Relaxed structures from a DFT study of an O vacancy near the interface of amorphous HfO2 on amorphous InGa3Zn2O8

They can include metastable forms and reference structures, such as a clean host or a free molecule. Learned potentials proposed many of the starting structures, and made any amorphous part.

A reaction's end (Ga30HHf40In10O159Zn20, charge +1), relaxed in r2SCAN:
260
Lattice="11 0 0 0 11 0 0 0 25.96" pbc="T T T"
Ga 0.878 4.859 0.176
O 0.611 1.345 0.405
Ga 1.823 9.39 0.553
O 4.251 0.001 0.655
O 4.476 5.749 0.764
O 0.561 8.066 0.809
Zn 4.735 1.899 0.965
O 10.276 5.841 0.952
O 3.44 8.461 0.988
In 9.747 2.463 1.106
O 7.745 9.982 1.263
Zn 7.17 8.022 1.571
Zn 7.272 0.873 1.671
O 1.809 5.521 1.707
O 7.154 5.892 1.655
In 9.809 9.896 1.8
O 1.043 10.39 1.937
Zn 5.62 4.589 1.992
O 6.194 2.656 2.112
Ga 4.501 9.767 2.081
Ga 1.395 1.315 2.154
O 3.145 2.043 2.189
Ga 0.509 6.797 2.249
O 9.076 7.789 2.266
O 0.544 3.053 2.383
Ga 8.882 5.684 2.396
O 9.264 0.922 2.543
O 8.936 3.813 2.577
In 3.461 6.791 2.6
Zn 2.593 3.854 2.699
O 5.337 8.006 2.807
O 5.792 0.031 2.898
O 1.664 7.861 3.229
O 4.215 4.905 3.412
Zn 7.507 2.986 3.54
O 3.336 10.167 3.467
O 10.486 5.895 3.609
Zn 4.078 0.988 3.705
Ga 1.48 9.712 3.749
Ga 0.057 4.084 3.868
O 10.384 9.68 3.936
O 1.137 0.783 4.09
O 7.902 6.22 4.21
Ga 6.359 7.434 4.223
In 9.386 7.88 4.426
Ga 6.772 10.552 4.355
O 1.806 4.213 4.546
In 10.012 0.834 4.591
O 7.434 8.881 4.561
O 3.277 6.744 5.014
O 7.954 0.78 5.117
O 10.159 3.009 5.066
O 6.598 3.592 5.051
O 3.709 2.047 5.209
Ga 3.393 4.913 5.203
Ga 7.169 5.179 5.624
O 1.555 9.307 5.628
O 5.835 6.49 5.683
O 5.634 10.909 5.774
In 1.945 1.304 6.004
Ga 2.339 7.773 6.069
Zn 5.137 2.843 6.155
O 9.805 7.896 6.448
O 10.86 0.419 6.614
Ga 10.538 3.471 6.814
O 4.15 4.46 6.836
H 4.408 8.547 6.75
Zn 10.945 9.428 6.773
Ga 7.111 0.591 6.866
Ga 4.615 10.115 7.084
O 7.999 5.161 7.25
O 10.614 5.245 7.214
O 1.211 2.801 7.25
Zn 5.595 7.294 7.349
O 3.03 0.002 7.379
O 6.37 2.164 7.498
Ga 9.174 6.602 7.612
O 9.327 2.482 7.79
O 1.938 7.401 7.786
O 8.448 10.661 7.807
Ga 9.903 0.755 8.24
O 7.392 7.611 8.177
O 5.982 10.465 8.283
Zn 0.896 5.824 8.435
In 7.711 3.518 8.645
O 0.412 9.786 8.7
Ga 4.211 4.622 8.752
O 4.543 6.638 8.829
Ga 7.513 9.353 8.865
Ga 2.2 10.32 8.893
Zn 1.76 2.637 9.015
Zn 5.422 1.53 9.132
O 3.781 2.824 9.151
O 10.19 6.866 9.252
O 6.025 4.585 9.483
Ga 2.868 7.365 9.459
O 3.526 9.164 9.502
O 2.405 5.432 9.636
O 1.932 0.76 9.959
O 9.874 0.957 10.104
O 7.13 2.011 10.083
In 6.317 6.599 10.123
Ga 10.741 8.67 10.053
O 8.949 9.262 10.174
O 6.391 8.846 10.412
O 8.833 4.135 10.474
O 1.387 7.833 10.617
O 4.798 0.606 10.675
O 1.124 3.12 10.747
Ga 9.519 5.845 10.723
Ga 4.815 9.806 10.77
Ga 8.253 0.891 11.031
Zn 0.484 0.424 11.149
In 3.322 1.95 11.197
O 8.091 6.832 11.176
Zn 7.22 3.451 11.549
Ga 1.854 4.751 11.458
O 3.562 3.973 11.695
O 10.971 5.301 11.689
Ga 7.911 8.773 11.699
O 5.075 6.656 11.811
O 0.108 9.58 11.87
In 10.25 3.11 12.007
O 7.613 10.64 12.215
O 4.473 9.283 12.448
O 8.319 2.062 12.511
Ga 4.735 5.046 12.519
Ga 1.148 8.012 12.514
O 10.981 1.276 12.824
O 2.116 6.299 12.834
O 2.825 0.906 12.923
O 6.248 4.126 12.971
Zn 5.686 7.963 13.214
O 1.304 3.708 13.307
O 10.579 7.377 13.394
O 7.58 8.199 13.391
Zn 10.388 10.389 13.475
Zn 3.438 10.191 13.682
O 9.716 4.158 13.816
Hf 0.245 5.492 13.875
Hf 7.403 0.786 14.096
Hf 1.565 1.924 14.094
O 2.09 8.594 14.089
O 4.312 5.236 14.364
Zn 8.922 7.42 14.548
O 5.721 2.016 14.707
Hf 3.17 6.901 14.732
O 8.931 10.661 14.722
Hf 5.755 4.01 15.042
O 4.915 7.916 14.986
O 0.556 10.806 15.049
O 8.454 2.116 15.342
O 6.112 10.599 15.264
O 1.661 5.633 15.375
O 3.024 2.419 15.494
O 7.35 5.044 15.593
O 10.076 5.927 15.614
O 3.295 10.556 15.561
O 0.379 2.222 15.731
Hf 9.148 4.055 15.824
Hf 9.948 0.845 16.092
Hf 4.601 0.974 16.118
O 7.95 7.858 16.167
Hf 1.547 9.45 16.176
Hf 6.169 8.853 16.427
O 2.688 7.656 16.616
O 10.985 8.091 16.702
O 5.411 3.965 17.03
Hf 1.83 2.99 17.144
O 10.964 4.115 17.078
Hf 0.688 6.194 17.086
O 10.155 10.376 17.48
O 5.96 1.22 17.6
O 5.483 7.19 17.566
O 8.448 4.273 17.739
Hf 9.138 8.491 17.742
Hf 6.86 5.63 17.801
O 9.531 1.836 17.867
O 3.505 1.875 17.886
O 4.947 9.726 17.914
O 7.505 9.707 17.878
O 2.157 10.064 17.918
O 2.193 4.821 18.018
Hf 3.688 8.088 18.438
O 1.056 1.764 18.543
O 8.247 6.849 18.695
Hf 5.284 2.849 18.792
Hf 10.06 3.651 18.916
O 10.759 5.767 18.92
O 1.662 7.514 19
Hf 10.093 0.422 19.232
Hf 6.418 10.946 19.197
Hf 2.692 0.495 19.311
O 6.107 4.766 19.433
O 10.14 8.444 19.544
O 3.846 6.454 19.669
O 6.925 2.107 19.791
Hf 1.792 5.622 19.923
O 4.643 0.942 19.985
O 3.279 9.423 20.1
O 8.372 10.816 20.09
O 0.789 10.797 20.184
O 0.75 3.894 20.325
O 8.889 4.538 20.315
O 9.883 2.077 20.445
O 4.197 3.452 20.428
Hf 9.469 6.518 20.458
Hf 0.974 8.78 20.51
O 6.144 9.753 20.9
O 2.383 1.593 21.125
Hf 4.749 5.337 21.174
Hf 7.589 3.284 21.272
O 0.408 6.792 21.279
O 8.056 7.699 21.324
Hf 0.579 2.274 21.515
O 2.669 5.605 21.751
Hf 8.107 9.649 21.774
Hf 4.384 9.056 21.866
O 10.272 9.481 21.918
Hf 4.22 2.016 21.988
O 6.641 4.933 22
O 5.292 7.194 22.014
O 2.284 8.451 22.148
O 6.229 2.163 22.51
O 4.266 10.974 22.527
O 9.13 5.771 22.554
O 8.708 2.805 22.906
O 4.239 3.977 22.897
Hf 7.222 6.723 22.962
O 0.513 3.465 23.119
Hf 1.629 6.778 23.067
O 0.441 0.943 23.229
O 7.124 8.78 23.43
O 8.678 10.775 23.47
Hf 10.675 10.161 23.723
Hf 9.707 4.337 23.815
O 3.176 1.724 24.024
O 0.327 8.214 23.953
O 4.226 8.919 24.029
Hf 7.106 2.248 24.399
O 3.077 6.36 24.428
O 0.299 5.802 24.517
O 5.758 5.993 24.477
Hf 3.933 10.868 24.552
O 6.089 0.354 24.71
Hf 1.277 2.164 24.677
Hf 4.127 4.491 24.77
O 8.386 6.81 24.809
O 8.049 4 24.997
O 1.917 10.326 24.954
Hf 7.507 9.978 25.084
O 5.432 3.041 25.409
Hf 10.194 7.39 25.388
Hf 4.581 7.46 25.39
O 10.677 3.506 25.519
O 2.33 3.818 25.489
O 9.645 9.472 25.5
Zn 7.202 5.518 25.752
O 8.224 1.366 25.901
O 6.215 8.484 25.911

A reaction's end (Ga30HHf40In10O159Zn20, charge +1), relaxed in r2SCAN:
260
Lattice="11 0 0 0 11 0 0 0 25.96" pbc="T T T"
Ga 0.869 4.84 0.146
O 0.62 1.309 0.405
Ga 1.825 9.376 0.547
O 4.254 0.016 0.652
O 4.508 5.738 0.776
O 0.53 8.076 0.863
Zn 4.765 1.904 1.009
O 10.275 5.833 0.952
O 3.461 8.465 0.953
In 9.767 2.431 1.117
O 7.761 9.99 1.249
Zn 7.163 8.032 1.559
Zn 7.29 0.874 1.671
O 1.809 5.497 1.654
O 7.146 5.847 1.683
In 9.825 9.865 1.806
O 1.092 10.363 1.957
Zn 5.629 4.554 2.086
Ga 4.505 9.785 2.075
Ga 1.412 1.276 2.167
O 3.15 2.049 2.2
O 6.255 2.659 2.166
Ga 0.56 6.772 2.27
O 9.016 7.781 2.269
O 0.539 3.013 2.364
Ga 8.883 5.717 2.383
In 3.512 6.745 2.477
O 9.285 0.895 2.563
Zn 2.512 3.847 2.676
O 9.02 3.832 2.671
O 5.352 8.022 2.806
O 5.792 0.054 2.871
O 1.795 7.788 3.22
O 4.134 4.91 3.452
O 3.369 10.183 3.484
Zn 7.583 2.934 3.644
O 10.466 5.939 3.6
Zn 4.064 1.018 3.748
Ga 10.886 4.038 3.801
Ga 1.539 9.642 3.767
O 10.45 9.622 3.918
O 1.148 0.769 4.102
Ga 6.437 7.527 4.206
O 7.884 6.263 4.265
Ga 6.761 10.606 4.34
In 9.431 7.86 4.45
O 1.646 4.261 4.485
In 10.024 0.776 4.621
O 7.496 8.964 4.555
O 6.531 3.681 5.016
O 7.926 0.848 5.103
O 10.105 2.965 5.078
O 3.637 2.206 5.175
Ga 3.229 4.698 5.226
O 3.326 6.671 5.266
H 4.321 6.627 5.416
O 1.639 9.268 5.625
Ga 7.084 5.246 5.659
O 5.793 6.652 5.693
O 5.565 10.948 5.719
In 1.945 1.25 6.025
Zn 5.141 2.847 6.156
Ga 2.848 8.114 6.352
O 9.789 7.92 6.476
O 10.871 0.368 6.615
Ga 10.547 3.472 6.802
O 4.142 4.47 6.825
Zn 0.077 9.337 6.805
Ga 7.046 0.559 6.87
Ga 4.576 9.949 6.971
O 1.229 2.811 7.216
O 7.968 5.178 7.247
O 10.597 5.247 7.208
O 3.075 0.035 7.4
Zn 5.523 7.553 7.381
O 6.361 2.166 7.484
Ga 9.162 6.606 7.613
O 9.352 2.486 7.801
O 1.963 7.521 7.847
O 8.425 10.687 7.804
Ga 9.904 0.741 8.229
O 7.371 7.625 8.174
O 5.959 10.407 8.188
Zn 0.924 5.914 8.339
In 7.717 3.515 8.634
Ga 4.204 4.652 8.748
O 0.438 9.818 8.724
O 4.54 6.673 8.82
Ga 7.517 9.367 8.854
Ga 2.24 10.358 8.918
Zn 1.746 2.668 9.001
Zn 5.388 1.545 9.099
O 3.769 2.852 9.145
O 10.192 6.881 9.236
O 6.02 4.593 9.473
Ga 2.865 7.387 9.515
O 2.398 5.453 9.61
O 3.505 9.185 9.605
O 1.93 0.802 9.964
O 9.867 0.96 10.097
O 7.117 2.013 10.064
In 6.32 6.614 10.092
Ga 10.749 8.685 10.055
O 8.957 9.27 10.164
O 6.4 8.877 10.406
O 8.829 4.146 10.464
O 4.796 0.629 10.65
O 1.103 3.15 10.732
Ga 9.523 5.857 10.702
O 1.359 7.819 10.651
Ga 4.834 9.834 10.798
Ga 8.246 0.904 11.02
Zn 0.475 0.44 11.141
In 3.323 1.976 11.19
O 8.09 6.841 11.156
Ga 1.838 4.779 11.429
Zn 7.204 3.461 11.527
O 3.547 4.003 11.681
O 10.962 5.322 11.696
Ga 7.917 8.78 11.688
O 5.077 6.682 11.795
O 0.107 9.6 11.877
In 10.241 3.124 11.998
O 7.623 10.651 12.212
O 8.309 2.079 12.5
Ga 4.729 5.071 12.502
Ga 1.139 8.03 12.531
O 4.54 9.34 12.491
O 10.979 1.294 12.823
O 2.116 6.313 12.841
O 2.834 0.928 12.919
O 6.237 4.138 12.954
Zn 5.703 7.965 13.219
O 1.305 3.72 13.304
O 10.586 7.392 13.42
O 7.595 8.204 13.382
Zn 10.381 10.408 13.47
Zn 3.441 10.213 13.69
O 9.719 4.164 13.817
Hf 0.249 5.499 13.876
Hf 7.404 0.791 14.088
Hf 1.565 1.942 14.085
O 2.103 8.612 14.092
O 4.315 5.248 14.354
Zn 8.928 7.434 14.55
O 5.724 2.024 14.695
Hf 3.173 6.906 14.729
O 8.927 10.664 14.722
Hf 5.756 4.017 15.027
O 4.922 7.916 14.989
O 0.551 10.803 15.051
O 8.458 2.12 15.337
O 6.115 10.608 15.271
O 1.666 5.636 15.377
O 3.026 2.431 15.493
O 7.352 5.047 15.588
O 10.082 5.928 15.622
O 3.295 10.571 15.572
O 0.384 2.22 15.731
Hf 9.15 4.058 15.82
Hf 9.949 0.846 16.089
Hf 4.605 0.988 16.113
O 7.95 7.86 16.168
Hf 1.548 9.454 16.174
Hf 6.17 8.858 16.427
O 2.69 7.659 16.616
O 10.989 8.092 16.706
O 5.414 3.959 17.019
Hf 1.831 2.988 17.143
O 10.968 4.112 17.08
Hf 0.691 6.194 17.085
O 10.155 10.376 17.48
O 5.962 1.22 17.601
O 5.484 7.191 17.566
O 8.449 4.273 17.738
Hf 9.141 8.49 17.741
Hf 6.862 5.632 17.792
O 9.532 1.837 17.866
O 3.506 1.876 17.887
O 4.952 9.722 17.924
O 7.509 9.709 17.88
O 2.158 10.057 17.923
O 2.197 4.818 18.021
Hf 3.69 8.087 18.435
O 1.057 1.756 18.544
O 8.251 6.846 18.692
Hf 5.288 2.85 18.787
Hf 10.06 3.65 18.913
O 10.764 5.763 18.922
O 1.665 7.509 19.003
Hf 10.097 0.423 19.229
Hf 6.422 10.944 19.196
Hf 2.694 0.492 19.309
O 6.103 4.769 19.423
O 10.142 8.44 19.546
O 3.851 6.456 19.673
O 6.927 2.106 19.791
Hf 1.796 5.616 19.922
O 4.646 0.938 19.986
O 3.279 9.421 20.103
O 8.38 10.812 20.095
O 0.788 10.795 20.189
O 0.753 3.889 20.327
O 8.889 4.536 20.316
O 9.881 2.077 20.446
O 4.202 3.449 20.428
Hf 9.472 6.513 20.454
Hf 0.977 8.776 20.511
O 6.152 9.745 20.899
O 2.387 1.589 21.125
Hf 4.756 5.333 21.168
Hf 7.598 3.273 21.273
O 0.412 6.785 21.283
O 8.057 7.689 21.323
Hf 0.582 2.267 21.513
O 2.676 5.596 21.752
Hf 8.117 9.639 21.773
Hf 4.392 9.054 21.857
O 10.283 9.454 21.927
Hf 4.226 2.007 21.98
O 6.647 4.925 21.994
O 5.295 7.187 22.022
O 2.287 8.443 22.15
O 6.234 2.159 22.515
O 4.278 10.969 22.526
O 9.133 5.765 22.56
O 8.712 2.791 22.91
O 4.247 3.966 22.901
Hf 7.231 6.711 22.963
O 0.515 3.45 23.122
Hf 1.633 6.769 23.064
O 0.448 0.927 23.225
O 7.132 8.769 23.428
O 8.691 10.763 23.47
Hf 10.689 10.144 23.727
Hf 9.707 4.324 23.813
O 3.182 1.713 24.021
O 0.35 8.203 23.982
O 4.234 8.919 24.018
Hf 7.108 2.247 24.404
O 3.077 6.344 24.437
O 0.292 5.79 24.512
O 5.762 5.976 24.477
Hf 3.945 10.87 24.553
O 6.104 0.349 24.713
Hf 1.281 2.139 24.678
Hf 4.13 4.471 24.769
O 8.385 6.805 24.825
O 1.927 10.314 24.95
O 8.043 4.006 24.988
Hf 7.521 9.969 25.077
O 5.437 3.032 25.432
Hf 10.193 7.377 25.402
Hf 4.595 7.46 25.351
O 10.672 3.481 25.519
O 2.33 3.799 25.476
O 9.654 9.461 25.5
Zn 7.19 5.508 25.771
O 8.237 1.384 25.91
O 6.223 8.476 25.902

A reaction's end (Ga30HHf40In10O159Zn20, charge +1), relaxed in HSE06:
260
Lattice="11 0 0 0 11 0 0 0 25.96" pbc="T T T"
Ga 0.874 4.868 0.16
O 0.611 1.359 0.415
Ga 1.817 9.391 0.561
O 4.263 0.008 0.655
O 4.466 5.761 0.757
O 0.565 8.061 0.799
O 10.267 5.853 0.942
Zn 4.721 1.91 0.97
O 3.441 8.472 0.984
In 9.751 2.469 1.114
O 7.758 9.985 1.246
O 7.157 5.896 1.65
Zn 7.172 8.028 1.569
Zn 7.272 0.872 1.659
O 1.795 5.519 1.695
In 9.801 9.902 1.807
O 1.024 10.39 1.937
Zn 5.611 4.606 1.99
O 6.179 2.665 2.115
Ga 4.498 9.772 2.079
Ga 1.383 1.315 2.164
O 3.129 2.045 2.198
Ga 0.501 6.796 2.239
O 9.08 7.795 2.272
O 0.534 3.046 2.401
Ga 8.882 5.687 2.391
O 9.267 0.922 2.545
O 8.929 3.819 2.569
In 3.451 6.8 2.584
Zn 2.577 3.861 2.701
O 5.328 8.005 2.807
O 5.793 0.026 2.901
O 1.666 7.859 3.206
O 4.195 4.929 3.405
O 3.321 10.169 3.45
Zn 7.491 3.006 3.53
O 10.481 5.893 3.598
Zn 4.058 0.986 3.702
Ga 1.47 9.703 3.742
Ga 0.055 4.088 3.875
O 10.374 9.677 3.93
O 1.126 0.777 4.101
O 7.894 6.227 4.209
Ga 6.348 7.434 4.221
In 9.369 7.889 4.421
Ga 6.77 10.551 4.355
O 1.803 4.228 4.549
O 7.426 8.879 4.537
In 10.006 0.832 4.589
O 3.274 6.767 5.014
O 7.954 0.765 5.121
O 10.167 3.006 5.069
O 6.593 3.61 5.05
O 3.707 2.003 5.237
Ga 3.381 4.946 5.197
Ga 7.169 5.191 5.626
O 1.541 9.298 5.617
O 5.837 6.501 5.686
O 5.645 10.884 5.784
In 1.933 1.294 6.007
Ga 2.361 7.796 6.082
Zn 5.128 2.859 6.152
O 9.793 7.889 6.436
O 10.83 0.41 6.615
H 4.382 8.556 6.749
Ga 10.534 3.467 6.817
O 4.128 4.469 6.827
Zn 10.942 9.423 6.776
Ga 7.099 0.593 6.863
Ga 4.606 10.126 7.092
O 8.003 5.166 7.246
O 10.616 5.236 7.218
O 1.187 2.763 7.261
Zn 5.603 7.29 7.361
O 3.01 10.986 7.378
O 6.366 2.165 7.497
Ga 9.181 6.596 7.607
O 9.31 2.496 7.791
O 1.951 7.4 7.786
O 8.421 10.669 7.814
Ga 9.872 0.769 8.223
O 7.389 7.614 8.18
O 5.965 10.459 8.293
Zn 0.893 5.842 8.434
In 7.703 3.526 8.651
Ga 4.21 4.633 8.744
O 0.428 9.764 8.702
O 4.54 6.644 8.84
Ga 7.508 9.349 8.864
Ga 2.199 10.321 8.904
Zn 1.775 2.634 9.02
Zn 5.429 1.544 9.143
O 3.785 2.841 9.16
O 10.184 6.859 9.25
O 6.026 4.608 9.452
Ga 2.865 7.367 9.461
O 3.514 9.165 9.521
O 2.406 5.433 9.635
O 1.939 0.763 9.967
O 9.861 0.941 10.084
O 7.129 2.032 10.095
In 6.311 6.6 10.133
Ga 10.743 8.667 10.052
O 8.951 9.251 10.166
O 6.391 8.849 10.412
O 8.834 4.136 10.479
O 1.381 7.82 10.619
O 4.79 0.61 10.673
O 1.107 3.129 10.743
Ga 9.516 5.842 10.722
Ga 4.818 9.812 10.767
Ga 8.256 0.911 11.03
Zn 0.467 0.427 11.132
In 3.326 1.948 11.2
O 8.088 6.832 11.158
Ga 1.848 4.75 11.449
Zn 7.252 3.462 11.579
O 3.548 3.962 11.705
O 10.966 5.305 11.694
Ga 7.911 8.783 11.684
O 5.089 6.632 11.822
O 0.113 9.575 11.862
In 10.271 3.118 12.029
O 7.621 10.655 12.206
O 4.486 9.286 12.441
O 8.349 2.065 12.513
Ga 4.725 5.031 12.528
Ga 1.147 8.003 12.512
O 0.005 1.279 12.819
O 2.115 6.293 12.834
O 2.842 0.92 12.926
O 6.228 4.102 12.982
Zn 5.694 7.963 13.21
O 1.297 3.706 13.313
O 10.588 7.376 13.4
O 7.588 8.204 13.366
Zn 10.416 10.4 13.474
Zn 3.439 10.189 13.671
O 9.72 4.162 13.82
Hf 0.252 5.493 13.876
Hf 7.417 0.781 14.102
Hf 1.581 1.926 14.098
O 2.096 8.588 14.082
O 4.311 5.231 14.37
Zn 8.926 7.438 14.536
O 5.738 2.011 14.728
Hf 3.176 6.9 14.731
O 8.946 10.668 14.715
O 4.923 7.905 14.983
Hf 5.747 4.002 15.056
O 0.563 10.796 15.06
O 8.477 2.11 15.343
O 6.126 10.596 15.27
O 1.664 5.643 15.373
O 3.039 2.419 15.498
O 7.344 5.029 15.604
O 10.085 5.918 15.616
O 3.3 10.556 15.553
O 0.406 2.205 15.739
Hf 9.148 4.057 15.825
Hf 9.962 0.84 16.095
Hf 4.61 0.961 16.124
O 7.966 7.872 16.16
Hf 1.564 9.438 16.177
Hf 6.175 8.841 16.432
O 2.703 7.657 16.612
O 10.997 8.083 16.712
O 5.418 3.962 17.047
Hf 1.838 2.977 17.148
O 10.966 4.101 17.076
Hf 0.684 6.178 17.084
O 10.139 10.369 17.483
O 5.962 1.209 17.61
O 5.499 7.179 17.569
O 8.457 4.266 17.74
Hf 9.142 8.483 17.744
Hf 6.86 5.606 17.816
O 9.549 1.83 17.869
O 3.511 1.865 17.884
O 4.951 9.71 17.909
O 7.5 9.685 17.888
O 2.171 10.052 17.915
O 2.184 4.815 18.012
Hf 3.694 8.075 18.441
O 1.07 1.747 18.541
O 8.254 6.836 18.692
Hf 5.286 2.829 18.803
Hf 10.069 3.642 18.918
O 10.768 5.753 18.924
O 1.673 7.504 19.003
Hf 10.102 0.416 19.233
Hf 6.42 10.932 19.199
Hf 2.694 0.484 19.311
O 6.126 4.734 19.452
O 10.144 8.427 19.547
O 3.848 6.429 19.66
O 6.921 2.092 19.804
Hf 1.793 5.615 19.919
O 4.641 0.935 19.983
O 3.293 9.409 20.097
O 8.379 10.806 20.083
O 0.799 10.78 20.172
O 0.758 3.883 20.323
O 8.898 4.524 20.319
O 9.91 2.064 20.44
O 4.204 3.445 20.436
Hf 9.47 6.51 20.454
Hf 0.974 8.768 20.507
O 6.152 9.754 20.904
O 2.386 1.583 21.125
Hf 4.739 5.333 21.182
Hf 7.564 3.302 21.269
O 0.412 6.787 21.277
O 8.066 7.697 21.326
Hf 0.589 2.271 21.518
O 2.667 5.608 21.748
Hf 8.115 9.646 21.769
Hf 4.39 9.06 21.868
O 10.279 9.485 21.914
Hf 4.218 2.012 21.992
O 6.628 4.945 22.007
O 5.287 7.197 22.006
O 2.285 8.449 22.14
O 6.221 2.179 22.519
O 4.271 10.976 22.535
O 9.122 5.768 22.552
O 8.691 2.815 22.896
O 4.227 3.974 22.897
Hf 7.218 6.73 22.956
O 0.507 3.457 23.123
Hf 1.63 6.784 23.062
O 0.443 0.944 23.238
O 7.117 8.785 23.416
O 8.686 10.76 23.469
Hf 10.679 10.16 23.719
Hf 9.704 4.332 23.806
O 0.333 8.218 23.95
O 3.171 1.719 24.029
O 4.223 8.925 24.028
Hf 7.098 2.264 24.404
O 3.077 6.366 24.425
O 0.294 5.806 24.508
O 5.753 6.003 24.477
Hf 3.936 10.87 24.557
O 6.104 0.359 24.715
Hf 1.275 2.169 24.684
Hf 4.122 4.503 24.763
O 8.385 6.836 24.799
O 8.045 4.017 24.979
O 1.927 10.331 24.97
Hf 7.51 9.968 25.071
O 5.422 3.055 25.41
Hf 10.197 7.396 25.381
Hf 4.58 7.467 25.388
O 10.673 3.512 25.522
O 2.326 3.825 25.481
O 9.652 9.473 25.496
Zn 7.212 5.537 25.742
O 8.225 1.407 25.912
O 6.213 8.487 25.909
